Relaxed structures from a DFT study of Sn on Ta's site at the coherent twin boundary on (112) in Ta (Im-3m)

They can include metastable forms and reference structures, such as a clean host or a free molecule. Learned potentials proposed many of the starting structures, and made any amorphous part.

A guest at one site (SnTa155), relaxed in r2SCAN with the slip held:
156
Lattice="0 -9.348 0 8.5867 4.674 0 0 0 35.1495" pbc="T T T"
Ta 0.501 -7.011 0.646
Ta 0.502 -2.337 0.639
Ta 3.362 -2.337 0.646
Ta 6.223 2.337 0.649
Ta 3.36 -7.011 0.655
Ta 6.218 -2.337 0.651
Ta 2.411 -4.677 1.994
Ta 5.276 -4.68 2.007
Ta 8.14 -4.679 1.987
Ta 2.411 0.003 1.994
Ta 5.276 0.006 2.007
Ta 8.14 0.005 1.987
Ta 1.452 -7.011 3.349
Ta 1.454 -2.337 3.334
Ta 4.315 -2.337 3.349
Ta 7.17 -2.337 3.316
Ta 4.323 2.337 3.348
Ta 7.178 2.337 3.345
Ta 0.489 -4.663 4.682
Ta 3.352 -4.686 4.71
Ta 6.217 -4.682 4.706
Ta 0.489 -0.011 4.682
Ta 3.352 0.012 4.71
Ta 6.217 0.008 4.706
Ta 2.408 -2.337 6.008
Ta 8.082 -2.337 5.956
Ta 2.392 -7.011 6.061
Ta 5.258 -2.337 6.051
Ta 5.226 2.337 6.068
Ta 8.107 2.337 6.051
Ta 1.452 -4.614 7.321
Ta 1.452 -0.06 7.321
Ta 4.29 -4.67 7.387
Ta 7.15 -4.683 7.358
Ta 4.29 -0.004 7.387
Ta 7.15 0.009 7.358
Sn 0.546 -7.011 8.699
Ta 3.488 -7.011 8.816
Ta 0.569 -2.337 8.766
Ta 3.391 -2.337 8.757
Ta 6.231 -2.337 8.766
Ta 6.335 2.337 8.779
Ta 2.048 -4.682 10.121
Ta 4.886 -4.67 10.134
Ta 7.728 -4.663 10.123
Ta 2.048 0.008 10.121
Ta 4.886 -0.004 10.134
Ta 7.728 -0.011 10.123
Ta 0.009 -2.337 11.523
Ta 2.874 -2.337 11.532
Ta 5.746 -2.337 11.527
Ta 5.75 2.337 11.528
Ta 0.03 -7.011 11.555
Ta 2.923 -7.011 11.576
Ta 0.97 -4.683 12.83
Ta 3.833 -4.663 12.84
Ta 6.706 -4.67 12.834
Ta 0.97 0.009 12.83
Ta 3.833 -0.011 12.84
Ta 6.706 -0.004 12.834
Ta 1.93 -7.011 14.199
Ta 1.926 -2.337 14.186
Ta 4.791 -2.337 14.194
Ta 7.656 -2.337 14.218
Ta 4.803 2.337 14.193
Ta 7.658 2.337 14.189
Ta 0.028 -4.673 15.538
Ta 2.888 -4.671 15.542
Ta 5.752 -4.673 15.536
Ta 0.028 -0.001 15.538
Ta 2.888 -0.003 15.542
Ta 5.752 -0.001 15.536
Ta 0.98 -7.011 16.885
Ta 3.841 -7.011 16.884
Ta 0.971 -2.337 16.888
Ta 3.833 -2.337 16.889
Ta 6.698 -2.337 16.89
Ta 6.697 2.337 16.882
Ta 1.923 -4.672 18.239
Ta 4.785 -4.673 18.238
Ta 7.646 -4.676 18.239
Ta 1.923 -0.002 18.239
Ta 4.785 -0.001 18.238
Ta 7.646 0.002 18.239
Ta 0.01 -7.011 19.586
Ta 2.871 -7.011 19.583
Ta 0.005 -2.337 19.587
Ta 2.87 -2.337 19.586
Ta 5.735 -2.337 19.584
Ta 5.73 2.337 19.586
Ta 0.96 -4.673 20.934
Ta 3.822 -4.674 20.934
Ta 6.685 -4.674 20.932
Ta 0.96 -0.001 20.934
Ta 3.822 0 20.934
Ta 6.685 0 20.932
Ta 1.918 -7.011 22.281
Ta 1.919 -2.337 22.283
Ta 4.783 -2.337 22.282
Ta 7.644 -2.337 22.282
Ta 4.779 2.337 22.284
Ta 7.641 2.337 22.284
Ta 0.022 -4.674 23.635
Ta 2.885 -4.675 23.635
Ta 5.746 -4.674 23.636
Ta 0.022 0 23.635
Ta 2.885 0.001 23.635
Ta 5.746 0 23.636
Ta 0.974 -7.011 24.941
Ta 3.836 -7.011 24.941
Ta 0.975 -2.337 24.94
Ta 3.837 -2.337 24.94
Ta 6.698 -2.337 24.941
Ta 6.698 2.337 24.941
Ta 1.832 -4.674 26.342
Ta 4.694 -4.674 26.344
Ta 7.557 -4.674 26.343
Ta 1.832 0 26.342
Ta 4.694 0 26.344
Ta 7.557 0 26.343
Ta 0.406 -7.011 27.689
Ta 3.268 -7.011 27.69
Ta 0.408 -2.337 27.689
Ta 3.27 -2.337 27.692
Ta 6.132 -2.337 27.692
Ta 6.131 2.337 27.691
Ta 2.416 -4.673 29.09
Ta 5.278 -4.674 29.092
Ta 8.14 -4.674 29.09
Ta 2.416 0 29.09
Ta 5.278 0 29.092
Ta 8.14 0 29.09
Ta 1.467 -7.011 30.395
Ta 1.467 -2.337 30.396
Ta 4.33 -2.337 30.4
Ta 7.192 -2.337 30.398
Ta 4.33 2.337 30.397
Ta 7.191 2.337 30.395
Ta 0.502 -4.674 31.747
Ta 0.502 0 31.747
Ta 3.365 -4.674 31.752
Ta 6.227 -4.674 31.752
Ta 3.365 0 31.752
Ta 6.227 0 31.752
Ta 2.407 -7.011 33.099
Ta 2.407 -2.337 33.098
Ta 5.268 -2.337 33.104
Ta 8.132 -2.337 33.097
Ta 5.268 2.337 33.098
Ta 8.129 2.337 33.094
Ta 1.452 -4.675 34.443
Ta 7.176 -4.675 34.445
Ta 1.452 0.001 34.443
Ta 7.176 0.001 34.445
Ta 4.314 -4.676 34.451
Ta 4.314 0.002 34.451

A guest at one site (SnTa155), relaxed in r2SCAN with the slip held:
156
Lattice="0 -9.348 0 8.5867 4.674 0 0 0 35.1495" pbc="T T T"
Ta 0.49 -7.005 0.635
Ta 3.349 -7.011 0.64
Ta 0.49 -2.343 0.635
Ta 3.349 -2.337 0.64
Ta 6.213 -2.331 0.656
Ta 6.213 2.331 0.656
Ta 2.404 -4.674 1.975
Ta 5.262 -4.674 1.994
Ta 8.117 -4.674 1.955
Ta 2.409 0 2.001
Ta 5.281 0 1.992
Ta 8.128 0 2.004
Ta 1.455 -6.996 3.328
Ta 1.455 -2.352 3.328
Ta 4.319 -2.328 3.353
Ta 7.187 -2.339 3.361
Ta 4.319 2.328 3.353
Ta 7.187 2.339 3.361
Ta 0.476 0 4.565
Ta 0.505 -4.674 4.705
Ta 3.397 -4.674 4.66
Ta 6.246 -4.674 4.705
Ta 3.365 0 4.696
Ta 6.204 0 4.704
Ta 2.445 -6.935 5.996
Ta 2.445 -2.413 5.996
Ta 8.142 -2.341 6.047
Ta 8.142 2.341 6.047
Ta 5.284 -2.351 6.064
Ta 5.284 2.351 6.064
Sn 1.486 0 7.278
Ta 1.452 -4.674 7.366
Ta 4.293 -4.674 7.37
Ta 7.157 -4.674 7.395
Ta 4.405 0 7.36
Ta 7.215 0 7.368
Ta 0.581 -6.984 8.791
Ta 3.454 -7.004 8.774
Ta 0.581 -2.364 8.791
Ta 3.454 -2.344 8.774
Ta 6.316 -2.343 8.78
Ta 6.316 2.343 8.78
Ta 2 -4.674 10.12
Ta 4.845 -4.674 10.148
Ta 4.868 0 10.104
Ta 7.738 0 10.127
Ta 7.641 -4.674 10.207
Ta 1.961 0 10.162
Ta 2.842 -7.029 11.518
Ta 2.842 -2.319 11.518
Ta 5.706 -2.342 11.531
Ta 8.578 -2.339 11.523
Ta 5.706 2.342 11.531
Ta 8.578 2.339 11.523
Ta 0.941 -4.674 12.84
Ta 3.795 -4.674 12.844
Ta 0.953 0 12.841
Ta 3.824 0 12.817
Ta 6.677 0 12.839
Ta 6.654 -4.674 12.869
Ta 1.926 -7.011 14.187
Ta 1.926 -2.337 14.187
Ta 4.782 -2.334 14.194
Ta 7.648 -2.331 14.193
Ta 4.782 2.334 14.194
Ta 7.648 2.331 14.193
Ta 0.019 -4.674 15.546
Ta 2.883 -4.674 15.543
Ta 5.746 -4.674 15.541
Ta 0.027 0 15.537
Ta 2.892 0 15.534
Ta 5.747 0 15.542
Ta 0.983 -7.011 16.889
Ta 3.844 -7.012 16.891
Ta 0.983 -2.337 16.889
Ta 3.844 -2.336 16.891
Ta 6.708 -2.338 16.893
Ta 6.708 2.338 16.893
Ta 1.935 -4.674 18.236
Ta 4.8 -4.674 18.237
Ta 7.662 -4.674 18.241
Ta 1.935 0 18.235
Ta 4.796 0 18.24
Ta 7.658 0 18.243
Ta 0.026 -7.011 19.587
Ta 2.888 -7.011 19.585
Ta 0.026 -2.337 19.587
Ta 2.888 -2.337 19.585
Ta 5.751 -2.336 19.587
Ta 5.751 2.336 19.587
Ta 0.981 -4.674 20.935
Ta 3.843 -4.674 20.934
Ta 6.705 -4.674 20.934
Ta 0.981 0 20.935
Ta 3.843 0 20.936
Ta 6.706 0 20.937
Ta 1.94 -7.011 22.282
Ta 1.94 -2.337 22.282
Ta 4.802 -2.337 22.284
Ta 7.664 -2.337 22.284
Ta 4.802 2.337 22.284
Ta 7.664 2.337 22.284
Ta 0.042 -4.674 23.636
Ta 2.904 -4.674 23.635
Ta 5.766 -4.674 23.636
Ta 0.042 0 23.636
Ta 2.904 0 23.634
Ta 5.766 0 23.637
Ta 0.991 -7.01 24.942
Ta 3.854 -7.011 24.942
Ta 0.991 -2.338 24.942
Ta 3.854 -2.337 24.942
Ta 6.715 -2.338 24.944
Ta 6.715 2.338 24.944
Ta 1.841 -4.674 26.343
Ta 4.705 -4.674 26.343
Ta 7.568 -4.674 26.343
Ta 1.841 0 26.339
Ta 4.703 0 26.343
Ta 7.564 0 26.343
Ta 0.397 -7.011 27.688
Ta 3.26 -7.012 27.687
Ta 0.397 -2.337 27.688
Ta 3.26 -2.336 27.687
Ta 6.121 -2.337 27.69
Ta 6.121 2.337 27.69
Ta 2.4 -4.674 29.09
Ta 5.263 -4.674 29.094
Ta 8.123 -4.674 29.095
Ta 2.401 0 29.087
Ta 5.262 0 29.092
Ta 8.126 0 29.09
Ta 1.447 -7.011 30.394
Ta 1.447 -2.337 30.394
Ta 4.31 -2.335 30.398
Ta 7.172 -2.337 30.399
Ta 4.31 2.335 30.398
Ta 7.172 2.337 30.399
Ta 0.481 -4.674 31.746
Ta 3.345 -4.674 31.746
Ta 0.484 0 31.747
Ta 3.345 0 31.749
Ta 6.205 0 31.749
Ta 6.208 -4.674 31.754
Ta 2.385 -7.011 33.091
Ta 2.385 -2.337 33.091
Ta 5.247 -2.335 33.099
Ta 8.11 -2.337 33.096
Ta 5.247 2.335 33.099
Ta 8.11 2.337 33.096
Ta 1.435 -4.674 34.437
Ta 4.295 -4.674 34.441
Ta 1.438 0 34.445
Ta 7.154 -4.674 34.456
Ta 4.297 0 34.456
Ta 7.155 0 34.45

A guest at one site (SnTa155), relaxed in r2SCAN with the slip held:
156
Lattice="0 -9.348 0 8.5867 4.674 0 0 0 35.1495" pbc="T T T"
Ta 0.489 -7.011 0.616
Ta 3.355 -2.337 0.639
Ta 6.226 2.337 0.634
Ta 3.359 -7.011 0.653
Ta 0.495 -2.337 0.65
Ta 6.215 -2.337 0.653
Ta 2.403 -4.666 1.992
Ta 5.266 -4.683 2.005
Ta 8.137 -4.67 2.001
Ta 2.403 -0.008 1.992
Ta 5.266 0.009 2.005
Ta 8.137 -0.004 2.001
Ta 1.433 -7.011 3.267
Ta 4.332 -2.337 3.311
Ta 4.316 2.337 3.346
Ta 7.151 2.337 3.332
Ta 1.441 -2.337 3.354
Ta 7.185 -2.337 3.353
Ta 0.492 -4.676 4.688
Ta 6.234 -4.668 4.701
Ta 3.392 -4.614 4.664
Ta 3.392 -0.06 4.664
Ta 0.492 0.002 4.688
Ta 6.234 -0.006 4.701
Ta 2.388 -2.337 6.05
Ta 8.151 2.337 6.046
Sn 2.411 -7.011 6.062
Ta 5.217 -2.337 6.056
Ta 8.05 -2.337 6.062
Ta 5.335 2.337 6.054
Ta 4.282 -4.692 7.377
Ta 7.148 -4.674 7.367
Ta 1.405 -4.608 7.386
Ta 1.405 -0.066 7.386
Ta 4.282 0.018 7.377
Ta 7.148 0 7.367
Ta 0.576 -7.011 8.769
Ta 0.571 -2.337 8.814
Ta 3.454 -2.337 8.766
Ta 6.337 -2.337 8.783
Ta 6.308 2.337 8.774
Ta 3.486 -7.011 8.853
Ta 2.024 -4.676 10.126
Ta 4.89 -4.669 10.116
Ta 7.753 -4.676 10.124
Ta 2.024 0.002 10.126
Ta 4.89 -0.005 10.116
Ta 7.753 0.002 10.124
Ta 0.014 -7.011 11.517
Ta 2.881 -7.011 11.549
Ta 0.012 -2.337 11.548
Ta 2.873 -2.337 11.524
Ta 5.738 -2.337 11.526
Ta 5.734 2.337 11.527
Ta 0.967 -4.675 12.837
Ta 3.832 -4.671 12.835
Ta 6.691 -4.671 12.837
Ta 0.967 0.001 12.837
Ta 3.832 -0.003 12.835
Ta 6.691 -0.003 12.837
Ta 1.933 -7.011 14.188
Ta 1.932 -2.337 14.19
Ta 4.794 -2.337 14.188
Ta 7.657 -2.337 14.187
Ta 4.794 2.337 14.189
Ta 7.653 2.337 14.189
Ta 0.023 -4.675 15.539
Ta 2.886 -4.673 15.54
Ta 5.748 -4.672 15.539
Ta 0.023 0.001 15.539
Ta 2.886 -0.001 15.54
Ta 5.748 -0.002 15.539
Ta 0.977 -7.011 16.886
Ta 3.838 -7.011 16.888
Ta 0.977 -2.337 16.888
Ta 3.838 -2.337 16.885
Ta 6.702 -2.337 16.887
Ta 6.7 2.337 16.886
Ta 1.925 -4.674 18.234
Ta 4.787 -4.674 18.234
Ta 7.649 -4.674 18.234
Ta 1.925 0 18.234
Ta 4.787 0 18.234
Ta 7.649 0 18.234
Ta 0.009 -7.011 19.582
Ta 2.872 -7.011 19.584
Ta 0.01 -2.337 19.583
Ta 2.872 -2.337 19.585
Ta 5.735 -2.337 19.584
Ta 5.734 2.337 19.584
Ta 0.964 -4.674 20.932
Ta 3.826 -4.674 20.933
Ta 6.688 -4.674 20.932
Ta 0.964 0 20.932
Ta 3.826 0 20.933
Ta 6.688 0 20.932
Ta 1.922 -7.011 22.28
Ta 1.922 -2.337 22.28
Ta 4.785 -2.337 22.28
Ta 7.647 -2.337 22.28
Ta 4.784 2.337 22.281
Ta 7.646 2.337 22.279
Ta 0.026 -4.674 23.633
Ta 2.888 -4.674 23.633
Ta 5.75 -4.674 23.634
Ta 0.026 0 23.633
Ta 2.888 0 23.633
Ta 5.75 0 23.634
Ta 0.976 -7.011 24.939
Ta 3.838 -7.011 24.94
Ta 0.977 -2.337 24.938
Ta 3.839 -2.337 24.94
Ta 6.7 -2.337 24.94
Ta 6.702 2.337 24.94
Ta 1.833 -4.674 26.34
Ta 4.696 -4.675 26.342
Ta 7.558 -4.674 26.341
Ta 1.833 0 26.34
Ta 4.696 0.001 26.342
Ta 7.558 0 26.341
Ta 0.404 -7.011 27.689
Ta 3.267 -7.011 27.688
Ta 0.405 -2.337 27.686
Ta 3.267 -2.337 27.688
Ta 6.129 -2.337 27.689
Ta 6.129 2.337 27.688
Ta 2.412 -4.674 29.088
Ta 5.275 -4.675 29.091
Ta 8.137 -4.674 29.09
Ta 2.412 0 29.088
Ta 5.275 0.001 29.091
Ta 8.137 0 29.09
Ta 1.464 -7.011 30.394
Ta 1.461 -2.337 30.393
Ta 4.326 -2.337 30.395
Ta 7.188 -2.337 30.398
Ta 4.326 2.337 30.397
Ta 7.187 2.337 30.394
Ta 0.499 -4.674 31.745
Ta 3.361 -4.674 31.745
Ta 6.222 -4.675 31.747
Ta 0.499 0 31.745
Ta 3.361 0 31.745
Ta 6.222 0.001 31.747
Ta 2.404 -7.011 33.101
Ta 2.404 -2.337 33.094
Ta 5.262 -2.337 33.093
Ta 8.121 -2.337 33.101
Ta 5.263 2.337 33.102
Ta 8.124 2.337 33.099
Ta 1.446 -4.67 34.443
Ta 4.306 -4.674 34.444
Ta 1.446 -0.004 34.443
Ta 4.306 0 34.444
Ta 7.171 -4.677 34.453
Ta 7.171 0.003 34.453

A guest at one site (SnTa155), relaxed in r2SCAN with the slip held:
156
Lattice="0 -9.348 0 8.5867 4.674 0 0 0 35.1495" pbc="T T T"
Ta 0.494 -7.015 0.648
Ta 3.39 -6.948 0.614
Ta 3.39 -2.4 0.614
Ta 0.494 -2.333 0.648
Ta 6.233 -2.344 0.658
Ta 6.233 2.344 0.658
Ta 2.407 -4.674 2.005
Ta 5.233 -4.674 2.009
Ta 8.047 -4.674 2.006
Sn 2.408 0 2
Ta 5.356 0 1.999
Ta 8.172 0 2.002
Ta 1.418 -6.949 3.393
Ta 1.418 -2.399 3.393
Ta 4.314 -2.332 3.361
Ta 7.165 -2.333 3.353
Ta 4.314 2.332 3.361
Ta 7.165 2.333 3.353
Ta 0.474 -4.674 4.743
Ta 3.364 -4.674 4.701
Ta 6.241 -4.674 4.72
Ta 0.493 0 4.707
Ta 6.212 0 4.706
Ta 3.379 0 4.787
Ta 2.397 -7.006 6.065
Ta 2.397 -2.342 6.065
Ta 5.252 -2.338 6.055
Ta 8.119 -2.345 6.057
Ta 5.252 2.338 6.055
Ta 8.119 2.345 6.057
Ta 1.441 -4.674 7.382
Ta 4.303 -4.674 7.365
Ta 7.154 -4.674 7.38
Ta 1.444 0 7.36
Ta 4.309 0 7.399
Ta 7.169 0 7.368
Ta 0.584 -7.012 8.775
Ta 3.443 -7.01 8.776
Ta 0.584 -2.336 8.775
Ta 3.443 -2.338 8.776
Ta 6.307 -2.341 8.767
Ta 6.307 2.341 8.767
Ta 2.016 -4.674 10.127
Ta 4.879 -4.674 10.118
Ta 7.741 -4.674 10.12
Ta 2.015 0 10.115
Ta 4.883 0 10.127
Ta 7.742 0 10.119
Ta 0.01 -7.011 11.524
Ta 2.873 -7.013 11.526
Ta 0.01 -2.337 11.524
Ta 2.873 -2.335 11.526
Ta 5.735 -2.341 11.525
Ta 5.735 2.341 11.525
Ta 0.962 -4.674 12.831
Ta 3.824 -4.674 12.831
Ta 6.687 -4.674 12.832
Ta 0.963 0 12.828
Ta 3.826 0 12.833
Ta 6.686 0 12.828
Ta 1.927 -7.011 14.184
Ta 1.927 -2.337 14.184
Ta 4.79 -2.337 14.184
Ta 7.651 -2.337 14.183
Ta 4.79 2.337 14.184
Ta 7.651 2.337 14.183
Ta 0.023 -4.674 15.533
Ta 2.885 -4.674 15.534
Ta 5.748 -4.674 15.533
Ta 0.023 0 15.532
Ta 2.886 0 15.533
Ta 5.748 0 15.533
Ta 0.978 -7.012 16.881
Ta 3.84 -7.011 16.881
Ta 0.978 -2.336 16.881
Ta 3.84 -2.337 16.881
Ta 6.702 -2.337 16.881
Ta 6.702 2.337 16.881
Ta 1.926 -4.674 18.231
Ta 4.788 -4.674 18.23
Ta 7.651 -4.674 18.231
Ta 1.927 0 18.231
Ta 4.789 0 18.231
Ta 7.651 0 18.23
Ta 0.013 -7.011 19.58
Ta 2.875 -7.012 19.58
Ta 0.013 -2.337 19.58
Ta 2.875 -2.336 19.58
Ta 5.738 -2.337 19.58
Ta 5.738 2.337 19.58
Ta 0.968 -4.674 20.928
Ta 3.83 -4.674 20.928
Ta 6.692 -4.674 20.928
Ta 0.968 0 20.929
Ta 3.83 0 20.929
Ta 6.692 0 20.927
Ta 1.926 -7.011 22.277
Ta 1.926 -2.337 22.277
Ta 4.789 -2.337 22.277
Ta 7.651 -2.337 22.277
Ta 4.789 2.337 22.277
Ta 7.651 2.337 22.277
Ta 0.03 -4.674 23.63
Ta 2.892 -4.674 23.631
Ta 5.754 -4.674 23.63
Ta 0.028 0 23.632
Ta 2.891 0 23.63
Ta 5.754 0 23.63
Ta 0.979 -7.012 24.937
Ta 3.842 -7.012 24.936
Ta 0.979 -2.336 24.937
Ta 3.842 -2.336 24.936
Ta 6.704 -2.338 24.936
Ta 6.704 2.338 24.936
Ta 1.833 -4.674 26.338
Ta 4.695 -4.674 26.338
Ta 7.56 -4.674 26.342
Ta 1.837 0 26.338
Ta 4.698 0 26.339
Ta 7.558 0 26.337
Ta 0.406 -7.011 27.685
Ta 3.267 -7.012 27.684
Ta 0.406 -2.337 27.685
Ta 3.267 -2.336 27.684
Ta 6.13 -2.336 27.685
Ta 6.13 2.336 27.685
Ta 2.414 -4.674 29.086
Ta 5.275 -4.674 29.083
Ta 8.134 -4.674 29.094
Ta 2.414 0 29.091
Ta 5.276 0 29.092
Ta 8.138 0 29.09
Ta 1.463 -7.008 30.394
Ta 1.463 -2.34 30.394
Ta 4.324 -2.336 30.393
Ta 7.188 -2.335 30.4
Ta 4.324 2.336 30.393
Ta 7.188 2.335 30.4
Ta 3.357 -4.674 31.743
Ta 6.217 -4.674 31.75
Ta 0.489 0 31.721
Ta 6.229 0 31.738
Ta 0.495 -4.674 31.753
Ta 3.361 0 31.756
Ta 2.397 -7.003 33.097
Ta 2.397 -2.345 33.097
Ta 5.261 -2.329 33.107
Ta 8.13 -2.338 33.106
Ta 5.261 2.329 33.107
Ta 8.13 2.338 33.106
Ta 4.327 -4.674 34.416
Ta 1.424 0 34.37
Ta 7.142 0 34.44
Ta 1.437 -4.674 34.46
Ta 7.177 -4.674 34.45
Ta 4.312 0 34.451

A guest at one site (SnTa155), relaxed in r2SCAN with the slip held:
156
Lattice="0 -9.348 0 8.5867 4.674 0 0 0 35.1495" pbc="T T T"
Sn 0.495 -7.011 0.655
Ta 3.44 -7.011 0.654
Ta 0.495 -2.337 0.655
Ta 3.321 -2.337 0.658
Ta 6.138 -2.337 0.655
Ta 6.257 2.337 0.652
Ta 2.408 -4.675 2.007
Ta 5.257 -4.68 2.001
Ta 8.098 -4.738 2.046
Ta 2.408 0.001 2.007
Ta 5.257 0.006 2.001
Ta 8.098 0.064 2.046
Ta 1.464 -2.337 3.35
Ta 1.475 -7.011 3.435
Ta 4.341 -2.337 3.37
Ta 7.178 -2.337 3.353
Ta 4.312 2.337 3.359
Ta 7.161 2.337 3.395
Ta 0.503 -4.668 4.713
Ta 3.357 -4.674 4.7
Ta 6.224 -4.666 4.7
Ta 0.503 -0.006 4.713
Ta 3.357 0 4.7
Ta 6.224 -0.008 4.7
Ta 2.403 -7.011 6.089
Ta 2.395 -2.337 6.059
Ta 5.248 -2.337 6.071
Ta 8.117 -2.337 6.056
Ta 5.261 2.337 6.061
Ta 8.122 2.337 6.073
Ta 1.445 -4.671 7.376
Ta 4.308 -4.67 7.365
Ta 7.172 -4.672 7.372
Ta 1.445 -0.003 7.376
Ta 4.308 -0.004 7.365
Ta 7.172 -0.002 7.372
Ta 0.585 -7.011 8.769
Ta 3.452 -7.011 8.769
Ta 0.586 -2.337 8.776
Ta 3.449 -2.337 8.769
Ta 6.31 -2.337 8.766
Ta 6.313 2.337 8.778
Ta 2.017 -4.673 10.125
Ta 4.88 -4.672 10.119
Ta 7.742 -4.673 10.122
Ta 2.017 -0.001 10.125
Ta 4.88 -0.002 10.119
Ta 7.742 -0.001 10.122
Ta 0.013 -7.011 11.522
Ta 2.873 -7.011 11.523
Ta 0.01 -2.337 11.523
Ta 2.873 -2.337 11.523
Ta 5.735 -2.337 11.522
Ta 5.734 2.337 11.521
Ta 0.961 -4.675 12.83
Ta 3.822 -4.673 12.828
Ta 6.685 -4.674 12.829
Ta 0.961 0.001 12.83
Ta 3.822 -0.001 12.828
Ta 6.685 0 12.829
Ta 1.926 -7.011 14.183
Ta 1.926 -2.337 14.183
Ta 4.788 -2.337 14.183
Ta 7.651 -2.337 14.182
Ta 4.789 2.337 14.182
Ta 7.651 2.337 14.183
Ta 0.022 -4.674 15.531
Ta 2.885 -4.674 15.532
Ta 5.747 -4.673 15.531
Ta 0.022 0 15.531
Ta 2.885 0 15.532
Ta 5.747 -0.001 15.531
Ta 0.977 -7.011 16.88
Ta 3.839 -7.011 16.88
Ta 0.977 -2.337 16.88
Ta 3.84 -2.337 16.88
Ta 6.702 -2.337 16.88
Ta 6.701 2.337 16.879
Ta 1.926 -4.674 18.23
Ta 4.789 -4.674 18.229
Ta 7.651 -4.674 18.229
Ta 1.926 0 18.23
Ta 4.789 0 18.229
Ta 7.651 0 18.229
Ta 0.013 -7.011 19.579
Ta 2.876 -7.011 19.579
Ta 0.014 -2.337 19.579
Ta 2.876 -2.337 19.58
Ta 5.738 -2.337 19.579
Ta 5.738 2.337 19.578
Ta 0.968 -4.674 20.927
Ta 3.831 -4.674 20.928
Ta 6.693 -4.674 20.927
Ta 0.968 0 20.927
Ta 3.831 0.001 20.928
Ta 6.693 0 20.927
Ta 1.927 -7.011 22.277
Ta 1.927 -2.337 22.276
Ta 4.789 -2.337 22.277
Ta 7.651 -2.337 22.276
Ta 4.789 2.337 22.276
Ta 7.651 2.337 22.276
Ta 0.03 -4.675 23.629
Ta 2.893 -4.674 23.63
Ta 5.755 -4.675 23.631
Ta 0.03 0.001 23.629
Ta 2.893 0 23.63
Ta 5.755 0.001 23.631
Ta 0.978 -7.011 24.937
Ta 3.842 -7.011 24.937
Ta 0.981 -2.337 24.935
Ta 3.843 -2.337 24.938
Ta 6.704 -2.337 24.936
Ta 6.705 2.337 24.936
Ta 1.836 -4.675 26.337
Ta 4.698 -4.676 26.339
Ta 7.56 -4.675 26.333
Ta 1.836 0.001 26.337
Ta 4.698 0.002 26.339
Ta 7.56 0.001 26.333
Ta 0.406 -7.011 27.69
Ta 3.267 -7.011 27.693
Ta 0.405 -2.337 27.683
Ta 3.264 -2.337 27.681
Ta 6.126 -2.337 27.69
Ta 6.128 2.337 27.69
Ta 2.406 -4.676 29.087
Ta 5.27 -4.678 29.094
Ta 8.132 -4.677 29.083
Ta 2.406 0.002 29.087
Ta 5.27 0.004 29.094
Ta 8.132 0.003 29.083
Ta 1.46 -7.011 30.403
Ta 1.456 -2.337 30.386
Ta 4.316 -2.337 30.397
Ta 7.174 -2.337 30.37
Ta 4.33 2.337 30.388
Ta 7.182 2.337 30.4
Ta 0.488 -4.668 31.745
Ta 0.488 -0.006 31.745
Ta 3.354 -4.682 31.758
Ta 6.221 -4.674 31.758
Ta 3.354 0.008 31.758
Ta 6.221 0 31.758
Ta 8.103 -2.337 33.024
Ta 2.4 -7.011 33.106
Ta 2.417 -2.337 33.064
Ta 5.266 -2.337 33.1
Ta 5.236 2.337 33.089
Ta 8.113 2.337 33.109
Ta 1.48 -4.61 34.412
Ta 1.48 -0.064 34.412
Ta 4.321 -4.668 34.458
Ta 7.17 -4.673 34.452
Ta 4.321 -0.006 34.458
Ta 7.17 -0.001 34.452
